Relaxed point defects in Lu2Mo4O15 (P21/c)

Each is one defect in a periodic cell, named by the atoms that it adds and removes. Nearby atoms may have rearranged, and its site needn't be the most stable one. Unless it was free, the lattice is the bulk crystal's, which may come from another functional.

One interstitial Ag atom (AgLu8Mo16O60, charge +1), loosely relaxed in r2SCAN:
85
Lattice="-4.0483 0 -10.1052 6.7438 -9.4864 -0.008 -6.7438 -9.4864 0.008" pbc="T T T"
O -4.089 -9.529 -10.096
Mo -0.175 -7.08 -10.01
Mo -6.913 -7.01 -9.993
Ag -4.773 -3.494 -9.697
O -2.379 -12.77 -9.24
O -2.4 -3.343 -9.234
O -6.899 -11.064 -9.088
O -0.054 -11.127 -9.142
O -1.153 -15.409 -9.042
O -1.088 -5.942 -9.042
O -6.092 -8.175 -8.923
O 0.651 -8.249 -8.939
Mo -3.693 -18.062 -8.557
O -3.637 -6.866 -8.64
O -3.734 -16.325 -8.548
Mo -3.66 -8.604 -8.531
O -8.755 -8.956 -8.313
O -1.988 -9.036 -8.275
O -4.967 -13.924 -8.033
O -4.963 -4.612 -7.921
Lu -2.745 -14.442 -7.818
Lu -2.643 -5.037 -7.756
Lu -6.762 -9.679 -7.337
Lu -0.012 -9.741 -7.348
O 2.241 -9.315 -7.203
O -4.517 -9.207 -7.134
O -0.72 -4.239 -6.867
O -0.732 -13.74 -6.843
Mo -5.786 -13.299 -6.622
Mo 0.929 -13.352 -6.539
O -5.803 -11.563 -6.538
O 0.942 -11.62 -6.502
O -3.393 -3.47 -6.255
O -3.389 -12.935 -6.247
O -1.591 -10.685 -6.085
O -8.38 -10.646 -6.14
O -2.618 -15.766 -6.026
O -2.617 -6.411 -6.044
O -0.316 -8.089 -5.922
O -7.116 -8.017 -5.929
Mo -2.578 -2.28 -5.193
Mo -2.553 -11.804 -5.144
O -5.39 -14.21 -5.034
Mo -1.518 -7.254 -4.953
Mo -1.544 -16.65 -4.948
O 1.321 -14.186 -4.947
O -3.755 -10.949 -4.191
O 2.971 -10.908 -4.243
O -1.509 -3.131 -4.08
O -1.506 -12.685 -4.034
O -2.44 -8.372 -3.977
O 4.254 -8.293 -4.017
O -0.675 -15.523 -3.854
O -0.705 -6.057 -3.909
O -5.062 -7.467 -3.57
O 1.681 -7.384 -3.573
Mo 1.723 -5.647 -3.465
Mo -5.058 -5.736 -3.409
O -3.347 -14.766 -3.153
O -3.367 -5.359 -3.192
O -6.311 -9.785 -3.03
O 0.414 -9.763 -2.969
Lu -4.044 -9.305 -2.757
Lu 2.643 -9.251 -2.807
Lu -1.411 -4.568 -2.406
Lu -1.347 -14.039 -2.258
O 0.836 -4.996 -2.102
O 0.886 -14.625 -1.99
O 4.658 -9.985 -1.911
O -2.095 -10.09 -1.833
Mo -0.407 -10.438 -1.583
Mo -0.415 -0.875 -1.645
O -0.337 -12.178 -1.508
O -0.435 -2.66 -1.521
O -4.749 -10.812 -1.178
O 2.02 -10.747 -1.179
O 3.745 -13.052 -1.122
O -2.928 -13.058 -1.018
O -3.874 -7.873 -1.044
O 2.793 -7.921 -1.013
O -1.674 -15.713 -0.855
O -1.664 -6.071 -0.782
O -0.005 -18.884 -0.115
Mo -3.891 -11.941 -0.09
Mo 2.837 -11.924 -0.129

One interstitial Ag atom (AgLu8Mo16O60, charge +3), loosely relaxed in r2SCAN:
85
Lattice="-4.0483 0 -10.1052 6.7438 -9.4864 -0.008 -6.7438 -9.4864 0.008" pbc="T T T"
O 2.667 -9.5 -10.042
Mo -6.87 -7.067 -9.983
Mo -0.118 -6.922 -10.018
O -2.568 -13.093 -9.378
O -2.461 -3.259 -9.272
O -6.855 -11.147 -9.105
O -1.196 -5.911 -9.128
O -0.36 -11.221 -8.963
O -6.066 -8.292 -8.959
O -7.718 -5.917 -8.956
O 0.581 -8.102 -8.932
O -3.55 -16.338 -8.634
Mo -3.682 -8.563 -8.551
O -3.761 -6.822 -8.568
Mo -3.573 -18.093 -8.496
O -1.989 -8.894 -8.335
O -4.786 -14.053 -8.232
O -8.667 -9.043 -8.181
O -5.009 -4.411 -7.972
Lu -2.795 -4.929 -7.867
Lu -2.477 -14.604 -7.563
Lu -6.696 -9.753 -7.317
Lu -0.033 -9.656 -7.346
O -4.462 -9.299 -7.171
O 2.22 -9.174 -7.163
O -0.637 -4.219 -7.152
Mo -5.728 -13.373 -6.795
O -0.659 -13.729 -6.694
O -5.726 -11.67 -6.559
Mo 1.021 -13.253 -6.529
O 0.941 -11.523 -6.518
O -3.399 -12.979 -6.296
O -1.721 -10.59 -6.243
O -3.404 -3.451 -6.245
O -8.248 -10.752 -6.057
O -2.521 -6.213 -6.083
O -2.548 -16.025 -5.967
O -0.35 -8.054 -5.906
O -6.96 -8.126 -5.804
Mo -2.655 -11.684 -5.269
O 1.262 -4.865 -5.273
Mo -2.526 -2.335 -5.139
Mo -1.535 -7.155 -4.976
O 1.398 -14.115 -4.86
Mo -1.41 -16.771 -4.845
O -3.844 -10.833 -4.307
O 3.043 -10.918 -4.206
O -1.526 -12.431 -4.14
O -2.57 -8.226 -4.064
O -1.528 -3.273 -4.04
O 4.411 -8.389 -3.878
O -0.669 -6.045 -3.857
O -0.679 -15.476 -3.814
O 1.76 -7.432 -3.593
Mo 1.649 -5.704 -3.594
O -5.086 -7.296 -3.537
O -3.423 -14.681 -3.426
Mo -5.087 -5.591 -3.313
O 0.473 -9.782 -2.954
O -3.434 -5.249 -2.972
O -6.345 -9.675 -2.927
Lu 2.722 -9.31 -2.77
Lu -4.109 -9.212 -2.783
Lu -1.595 -13.848 -2.547
Lu -1.28 -4.555 -2.246
O 0.93 -5.06 -2.145
O 0.721 -14.395 -1.884
O -2.126 -9.889 -1.914
O 4.671 -10.062 -1.761
Mo -0.482 -10.349 -1.614
Mo -0.38 -0.92 -1.553
O -0.519 -12.103 -1.488
O -0.314 -2.66 -1.541
O 2.104 -10.875 -1.194
O -4.725 -10.699 -1.16
O 3.034 -7.744 -1.151
O -3.074 -13.076 -1.113
O -3.97 -7.824 -0.985
O -2.862 -3.573 -0.973
O -1.621 -6.226 -0.839
O -1.493 -15.372 -0.739
Mo 2.798 -12.047 -0.098
Mo -3.941 -11.915 -0.112
O 0.042 -9.479 -0.069
Ag -0.01 -14.228 -0.005

One interstitial Ag atom (AgLu8Mo16O60, charge -1), loosely relaxed in r2SCAN:
85
Lattice="-4.0483 0 -10.1052 6.7438 -9.4864 -0.008 -6.7438 -9.4864 0.008" pbc="T T T"
Mo -6.878 -7.008 -9.99
Mo -0.141 -7.027 -9.993
Ag -4.709 -2.67 -9.26
O -2.374 -12.717 -9.202
O -2.43 -3.263 -9.223
O -1.142 -15.374 -9.108
O -0.026 -11.076 -9.116
O -6.891 -11.024 -9.121
O -1.108 -5.872 -9.098
O 0.652 -8.156 -8.861
O -6.063 -8.134 -8.869
Mo -3.667 -18.059 -8.577
O -3.612 -6.854 -8.59
O -3.67 -16.308 -8.54
Mo -3.657 -8.598 -8.516
O -8.711 -8.962 -8.285
O -1.974 -9.04 -8.263
O -4.938 -13.949 -8.028
O -4.932 -4.553 -7.985
Lu -2.698 -14.442 -7.811
Lu -2.662 -4.995 -7.783
Lu -6.766 -9.671 -7.332
Lu 0.001 -9.711 -7.303
O 2.247 -9.432 -7.28
O -4.502 -9.262 -7.133
O -0.726 -13.741 -6.907
O -0.716 -4.224 -6.91
Mo -5.772 -13.298 -6.631
Mo 0.957 -13.343 -6.566
O -5.809 -11.555 -6.537
O 0.895 -11.597 -6.432
O -3.368 -12.909 -6.256
O -3.379 -3.424 -6.27
O -8.354 -10.626 -6.089
O -1.604 -10.631 -6.056
O -2.568 -15.741 -6.007
O -2.546 -6.326 -6.029
O -7.063 -7.999 -5.918
O -0.27 -8.033 -5.899
Mo -2.567 -2.268 -5.167
Mo -2.542 -11.787 -5.139
O -5.381 -14.208 -5.042
O 1.359 -14.241 -4.999
Mo -1.503 -16.645 -4.935
Mo -1.477 -7.194 -4.929
O -3.751 -10.951 -4.18
O 2.964 -10.903 -4.234
O -1.48 -12.666 -4.038
O -2.423 -8.34 -4.011
O 4.272 -8.304 -4.047
O -1.512 -3.129 -4.042
O -0.667 -15.54 -3.804
O -0.667 -6.037 -3.838
O -4.991 -7.42 -3.564
O 1.736 -7.367 -3.545
Mo 1.746 -5.621 -3.457
Mo -5.006 -5.676 -3.414
O -3.311 -14.731 -3.152
O -3.301 -5.295 -3.152
O -6.284 -9.715 -3.059
O 0.45 -9.729 -2.974
Lu -4.042 -9.263 -2.784
Lu 2.694 -9.245 -2.788
Lu -1.317 -14.006 -2.253
Lu -1.365 -4.51 -2.303
O 0.891 -4.93 -2.089
O 0.912 -14.471 -2.031
O 4.656 -10.019 -1.963
O -2.084 -10.046 -1.88
Mo -0.378 -0.859 -1.668
Mo -0.393 -10.397 -1.59
O -0.365 -12.14 -1.46
O -0.426 -2.643 -1.417
O -4.731 -10.803 -1.226
O 2.029 -10.737 -1.172
O 3.748 -13.049 -1.059
O -2.935 -13.061 -1.002
O -3.827 -7.912 -1.022
O 2.87 -7.916 -1
O -1.622 -15.669 -0.827
O -1.62 -6.118 -0.803
O 0.018 -18.798 -0.156
Mo -3.894 -11.914 -0.105
Mo 2.847 -11.898 -0.104
O -0.031 -9.461 -0.012

One interstitial Ag atom (AgLu8Mo16O60, atomic moments summing to 0.9 μB), loosely relaxed in r2SCAN:
85
Lattice="-4.0483 0 -10.1052 6.7438 -9.4864 -0.008 -6.7438 -9.4864 0.008" pbc="T T T"
Mo -0.172 -7.075 -10.005
Mo -6.906 -7.02 -9.999
Ag -4.8 -3.468 -9.643
O -2.413 -12.763 -9.242
O -2.385 -3.339 -9.235
O -1.148 -15.401 -9.075
O -6.894 -11.051 -9.104
O -0.085 -11.125 -9.134
O -1.089 -5.935 -9.043
O -6.082 -8.17 -8.912
O 0.645 -8.239 -8.925
Mo -3.685 -18.062 -8.555
O -3.708 -16.316 -8.57
O -3.621 -6.877 -8.643
Mo -3.659 -8.613 -8.53
O -1.99 -9.052 -8.273
O -8.733 -8.948 -8.288
O -4.965 -13.936 -8.03
O -4.957 -4.67 -7.922
Lu -2.718 -14.447 -7.814
Lu -2.657 -5.033 -7.762
Lu 0 -9.755 -7.335
Lu -6.772 -9.674 -7.341
O 2.238 -9.333 -7.208
O -4.516 -9.219 -7.133
O -0.75 -13.73 -6.879
O -0.718 -4.243 -6.87
Mo -5.784 -13.304 -6.624
O -5.807 -11.566 -6.55
Mo 0.935 -13.349 -6.547
O 0.92 -11.605 -6.47
O -3.391 -3.451 -6.28
O -3.399 -12.935 -6.248
O -1.607 -10.675 -6.078
O -8.371 -10.644 -6.125
O -2.61 -15.772 -6.021
O -2.602 -6.401 -6.049
O -0.312 -8.085 -5.921
O -7.097 -8.02 -5.921
Mo -2.585 -2.278 -5.194
Mo -2.556 -11.808 -5.146
O -5.391 -14.21 -5.031
O 1.327 -14.195 -4.955
Mo -1.537 -16.661 -4.946
Mo -1.513 -7.248 -4.95
O -3.759 -10.954 -4.193
O 2.959 -10.911 -4.246
O -1.52 -3.137 -4.08
O -1.509 -12.688 -4.033
O -2.435 -8.378 -3.991
O 4.249 -8.309 -4.032
O -0.694 -6.061 -3.898
O -0.687 -15.546 -3.833
O -5.036 -7.463 -3.601
O 1.691 -7.387 -3.564
Mo 1.724 -5.648 -3.46
Mo -5.054 -5.723 -3.418
O -3.342 -5.354 -3.179
O -3.346 -14.763 -3.149
O 0.415 -9.753 -2.981
O -6.316 -9.745 -3.017
Lu -4.069 -9.289 -2.777
Lu 2.659 -9.262 -2.799
Lu -1.427 -4.562 -2.39
Lu -1.327 -14.041 -2.259
O 0.841 -4.994 -2.099
O 0.886 -14.559 -2.007
O 4.635 -10.001 -1.915
O -2.097 -10.074 -1.85
Mo -0.411 -10.424 -1.594
Mo -0.418 -0.879 -1.636
O -0.352 -12.162 -1.507
O -0.457 -2.674 -1.48
O -4.742 -10.829 -1.203
O 2.001 -10.746 -1.185
O 3.728 -13.06 -1.101
O -2.917 -13.067 -1.016
O -3.865 -7.898 -1.043
O 2.796 -7.916 -1.009
O -1.668 -15.709 -0.848
O -1.653 -6.103 -0.797
O 0.004 -18.896 -0.098
Mo -3.884 -11.941 -0.1
Mo 2.813 -11.925 -0.126
O -0.046 -9.518 0

One interstitial Ag atom (AgLu16Mo32O120, charge +2, atomic moments summing to 1 μB), relaxed in r2SCAN:
169
Lattice="2.6955 -9.4864 -10.1133 -2.6955 -9.4864 10.1133 -10.7921 0 -10.0972" pbc="T T T"
O -8.547 -9.176 -17.274
O -5.625 -10.679 -16.177
Mo -6.592 -11.797 -15.242
O -9.442 -14.181 -15.084
O -7.792 -10.927 -14.299
O -6.433 -8.376 -13.976
O -9.041 -7.42 -13.654
Mo -9.052 -5.68 -13.602
Mo -9.117 -15.116 -13.522
O -7.379 -5.262 -13.356
O -3.623 -9.787 -13.083
Lu -1.367 -9.298 -12.92
Lu -8.099 -9.305 -12.835
O -9.87 -5.028 -12.208
O -10.028 -14.459 -12.108
O -6.13 -10.073 -11.894
Mo -4.437 -10.426 -11.675
O -4.39 -12.164 -11.56
O -8.738 -10.88 -11.272
O -2 -10.739 -11.297
O -1.093 -7.808 -11.225
O -7.017 -3.566 -11.154
O -6.949 -13.08 -11.083
O -8.017 -7.949 -11.077
O -5.766 -6.209 -10.964
Mo -7.968 -12.017 -10.169
Mo -1.156 -11.899 -10.228
Mo -7.946 -2.439 -10.19
O -10.779 -9.523 -10.114
O -4.05 -9.486 -10.107
Mo -6.945 -7.072 -9.987
O -9.243 -12.994 -9.293
O -2.336 -12.762 -9.251
O -9.147 -3.299 -9.242
O -0.084 -11.023 -9.136
O -7.782 -15.401 -8.983
O -7.01 -11.162 -8.988
O -7.884 -5.944 -9.036
O -6.099 -8.231 -8.918
O 0.638 -8.092 -8.944
O -3.709 -6.806 -8.656
O -10.329 -16.296 -8.628
O -10.456 -6.839 -8.584
Mo -10.341 -18.053 -8.52
Mo -10.419 -8.575 -8.517
Mo -3.662 -8.544 -8.54
O -1.97 -8.897 -8.32
O -8.684 -18.473 -8.224
O -8.741 -8.949 -8.241
O -4.935 -13.924 -8.05
O -4.97 -4.471 -8.025
Lu -2.686 -14.447 -7.868
Lu -2.747 -4.944 -7.855
Lu -9.473 -4.955 -7.814
Lu -9.278 -14.538 -7.574
Lu 0 -9.666 -7.379
Lu -6.733 -9.671 -7.294
O -11.252 -9.243 -7.136
O -4.477 -9.181 -7.131
O -0.721 -13.707 -6.861
O -7.491 -4.207 -6.885
O -7.414 -13.658 -6.84
Mo -5.714 -13.276 -6.63
Mo 0.951 -13.29 -6.613
O 0.942 -11.55 -6.559
Mo -5.81 -3.838 -6.629
O -5.717 -11.541 -6.547
O -5.746 -2.105 -6.511
O -3.387 -12.94 -6.267
O -3.326 -3.472 -6.254
O -10.093 -12.973 -6.193
O -1.668 -10.596 -6.239
O -10.13 -3.448 -6.223
O -2.582 -15.823 -6.103
O -8.322 -10.67 -6.071
O -2.543 -6.3 -6.101
O -9.328 -15.965 -5.961
O -9.345 -6.304 -6.033
O -7.078 -8.029 -5.888
O -0.308 -8.044 -5.915
O -7.018 -17.595 -5.821
Mo -2.588 -11.7 -5.256
Mo -2.514 -2.314 -5.168
O -5.4 -14.23 -5.053
Mo -9.269 -11.784 -5.116
O 1.339 -4.792 -5.132
O -5.398 -4.743 -5.05
Mo -1.508 -7.174 -4.971
Mo -8.281 -7.171 -4.932
Mo -8.207 -16.758 -4.846
O -3.776 -10.864 -4.278
O -10.467 -10.918 -4.172
O -3.716 -1.455 -4.211
O -1.465 -12.493 -4.142
O -1.45 -3.182 -4.068
O -8.211 -12.633 -3.998
O -9.237 -8.284 -3.979
O -2.476 -8.293 -4.039
O -8.252 -3.184 -4
O -0.704 -15.485 -3.906
O -0.666 -6.038 -3.876
O -7.409 -15.519 -3.834
O -7.47 -6.012 -3.847
O -5.076 -16.914 -3.554
O -5.05 -7.38 -3.588
Mo -5.083 -15.178 -3.474
O -11.801 -7.351 -3.544
Mo -4.986 -5.647 -3.47
O -3.384 -14.792 -3.264
O -3.305 -5.279 -3.215
O -10.159 -5.246 -3.082
O -6.322 -9.751 -2.969
O 0.448 -9.792 -2.94
Lu -4.09 -9.233 -2.8
Lu -10.792 -9.262 -2.733
Lu -1.519 -13.917 -2.528
Lu -1.323 -4.529 -2.286
Lu -8.11 -14.01 -2.234
Lu -8.048 -4.54 -2.246
O -5.862 -14.531 -2.054
O -5.826 -5.014 -2.075
O -2.11 -9.981 -1.875
O -2.054 -0.532 -1.858
O -8.831 -10.012 -1.814
Mo -7.148 -10.399 -1.572
Mo -0.454 -10.402 -1.58
O -0.467 -12.159 -1.474
O -7.116 -12.138 -1.473
O -0.34 -2.644 -1.517
O -4.718 -10.737 -1.188
O -3.012 -13.057 -1.115
O -11.466 -10.74 -1.137
O -2.913 -3.541 -1.065
O -10.692 -7.864 -0.97
O -3.926 -7.874 -1.033
O -1.65 -6.186 -0.859
O -1.553 -15.464 -0.81
O -8.389 -6.205 -0.828
Mo -3.911 -11.918 -0.126
O -0.014 -18.935 0.015
Ag -0.002 -14.229 -0.002
O -6.744 -9.486 0.007
Mo -2.828 -16.441 0.068
Mo -9.581 -7.054 0.139
Mo -2.85 -7.047 0.089
O -5.106 -12.767 0.839
O -3.844 -15.377 0.985
O -9.566 -11.098 1.046
O -2.802 -11.107 0.986
O -2.024 -8.232 1.149
O -3.779 -5.92 1.053
O -8.771 -8.236 1.199
O -6.377 -6.833 1.485
Mo -6.344 -8.571 1.585
O -4.66 -8.957 1.829
O -0.767 -13.996 2.007
O -0.926 -4.456 2.106
Lu -2.698 -9.708 2.747
Lu -9.401 -9.738 2.813
O -7.169 -9.22 2.982
O -3.333 -13.721 3.093
Mo -1.679 -13.34 3.421
O -1.688 -11.618 3.558
O -4.253 -10.686 3.992
O -3.022 -8.052 4.185
Mo -4.221 -7.186 5.129
O -5.17 -8.301 6.082
O -2.238 -9.726 7.149
Mo -3.072 -10.394 8.53
